Relaxed structures from a DFT study of a free-standing (100) film of 6 cation layers cut from rutile (P42/mnm) SnO2; at -2% biaxial strain, bare

They can include metastable forms, forms that only their symmetry keeps from distorting, and reference structures, such as a clean host or a free molecule. Many lattices were held, and may come from another functional. Learned potentials proposed many of the starting structures, and made any amorphous part.

A bulk crystal (SnO2), relaxed in r2SCAN+rVV10 with the lattice of the film's plane held:
{"group": "Pnnm", "cell": {"a": 4.653, "b": 4.871, "c": 3.137}, "sites": [["O", "4g", 0.2052, 0.1856, 0.5], ["Sn", "2a", 0, 0, 0]]}

A film (12 O and 6 Sn atoms), relaxed in r2SCAN+rVV10:
18
Lattice="3.1365 0 0 0 4.6529 0 0 0 28.3" pbc="T T F"
O 1.569 3.911 7.003
Sn 0 4.559 8.036
O 1.569 1.044 8.866
O 0 3.303 9.631
Sn 1.569 2.289 10.489
O 0.001 1.316 11.375
O 1.569 3.643 12.041
Sn 0.001 4.613 12.929
O 1.569 0.927 13.822
O 0.001 3.254 14.478
Sn 1.569 2.286 15.371
O 0.001 1.316 16.259
O 1.57 3.642 16.925
Sn 0.001 4.615 17.811
O 1.57 0.976 18.669
O 0.002 3.37 19.434
Sn 1.57 2.232 20.264
O 0.002 1.585 21.297
